Relaxed crystal structures

LaFeSi (P4/nmm), relaxed in r2SCAN:
{"group": "P4/nmm", "origin": 2, "cell": {"a": 4.193, "c": 7.049}, "sites": [["La", "2c", 0.25, 0.25, 0.3192], ["Fe", "2a", 0.75, 0.25, 0], ["Si", "2c", 0.25, 0.25, 0.8272]]}

BaMn2SiP (I4mm), relaxed in r2SCAN:
{"group": "I4mm", "cell": {"a": 4.17, "c": 12.245}, "sites": [["Ba", "2a", 0, 0, 0], ["Mn", "4b", 0, 0.5, 0.2469], ["Si", "2a", 0, 0, 0.3518], ["P", "2a", 0, 0, 0.6453]]}

BaMn2SiP (P4/mmm), relaxed in r2SCAN:
{"group": "P4/mmm", "cell": {"a": 4.185, "c": 12.058}, "sites": [["Ba", "1a", 0, 0, 0], ["Ba", "1d", 0.5, 0.5, 0.5], ["Mn", "4i", 0, 0.5, 0.2464], ["Si", "2h", 0.5, 0.5, 0.1355], ["P", "2g", 0, 0, 0.3484]]}

SrMn2SiP (P4/mmm), relaxed in r2SCAN:
{"group": "P4/mmm", "cell": {"a": 4.118, "c": 11.404}, "sites": [["Sr", "1a", 0, 0, 0], ["Sr", "1d", 0.5, 0.5, 0.5], ["Mn", "4i", 0, 0.5, 0.2355], ["Si", "2h", 0.5, 0.5, 0.1101], ["P", "2g", 0, 0, 0.3496]]}

ZrMnSi (Pnma), relaxed in r2SCAN:
{"group": "Pnma", "cell": {"a": 6.555, "b": 3.859, "c": 7.702}, "sites": [["Zr", "4c", 0.0228, 0.25, 0.6773], ["Mn", "4c", 0.1458, 0.25, 0.0613], ["Si", "4c", 0.7712, 0.25, 0.1259]]}

SrMn2SiAs (P4/mmm), relaxed in r2SCAN:
{"group": "P4/mmm", "cell": {"a": 4.18, "c": 11.689}, "sites": [["Sr", "1a", 0, 0, 0], ["Sr", "1d", 0.5, 0.5, 0.5], ["Mn", "4i", 0, 0.5, 0.228], ["Si", "2h", 0.5, 0.5, 0.1066], ["As", "2g", 0, 0, 0.3521]]}

CaMnSi (P4/nmm), relaxed in r2SCAN:
{"group": "P4/nmm", "origin": 2, "cell": {"a": 4.198, "c": 7.06}, "sites": [["Ca", "2c", 0.25, 0.25, 0.3326], ["Mn", "2a", 0.75, 0.25, 0], ["Si", "2c", 0.25, 0.25, 0.7907]]}

Ca2MnPtSi (Cmcm), relaxed in r2SCAN:
{"group": "Cmcm", "cell": {"a": 4.083, "b": 25.261, "c": 4.185}, "sites": [["Ca", "4c", 0, 0.4409, 0.25], ["Ca", "4c", 0, 0.1519, 0.25], ["Mn", "4c", 0, 0.7495, 0.25], ["Si", "4c", 0, 0.3087, 0.25], ["Pt", "4c", 0, 0.035, 0.25]]}

Ca2MnPdSi (Cmcm), relaxed in r2SCAN:
{"group": "Cmcm", "cell": {"a": 4.099, "b": 25.478, "c": 4.179}, "sites": [["Ca", "4c", 0, 0.4401, 0.25], ["Ca", "4c", 0, 0.1538, 0.25], ["Mn", "4c", 0, 0.7497, 0.25], ["Si", "4c", 0, 0.3082, 0.25], ["Pd", "4c", 0, 0.0344, 0.25]]}

Sr2MnPdSi (Cmcm), relaxed in r2SCAN:
{"group": "Cmcm", "cell": {"a": 4.292, "b": 26.814, "c": 4.353}, "sites": [["Sr", "4c", 0, 0.4407, 0.25], ["Sr", "4c", 0, 0.1561, 0.25], ["Mn", "4c", 0, 0.7498, 0.25], ["Si", "4c", 0, 0.3031, 0.25], ["Pd", "4c", 0, 0.0325, 0.25]]}

ThMnSiN (P4/nmm), relaxed in r2SCAN:
{"group": "P4/nmm", "origin": 2, "cell": {"a": 4.166, "c": 8.278}, "sites": [["Th", "2c", 0.25, 0.25, 0.1353], ["Mn", "2b", 0.75, 0.25, 0.5], ["Si", "2c", 0.25, 0.25, 0.6443], ["N", "2a", 0.75, 0.25, 0]]}

SrMn2SiP (P4/mmm), relaxed in PBE:
{"group": "P4/mmm", "cell": {"a": 3.928, "c": 11.258}, "sites": [["Sr", "1a", 0, 0, 0], ["Sr", "1d", 0.5, 0.5, 0.5], ["Mn", "4i", 0, 0.5, 0.248], ["Si", "2h", 0.5, 0.5, 0.1323], ["P", "2g", 0, 0, 0.349]]}

LaMn2Si2 (I4/mmm), relaxed in PBE:
{"group": "I4/mmm", "cell": {"a": 4.011, "c": 10.635}, "sites": [["La", "2a", 0, 0, 0], ["Mn", "4d", 0, 0.5, 0.25], ["Si", "4e", 0, 0, 0.3712]]}

Sr2MnPdSi (Cmcm), relaxed in PBE:
{"group": "Cmcm", "cell": {"a": 4.272, "b": 27.046, "c": 4.321}, "sites": [["Sr", "4c", 0, 0.4409, 0.25], ["Sr", "4c", 0, 0.1583, 0.25], ["Mn", "4c", 0, 0.7497, 0.25], ["Si", "4c", 0, 0.2971, 0.25], ["Pd", "4c", 0, 0.0338, 0.25]]}
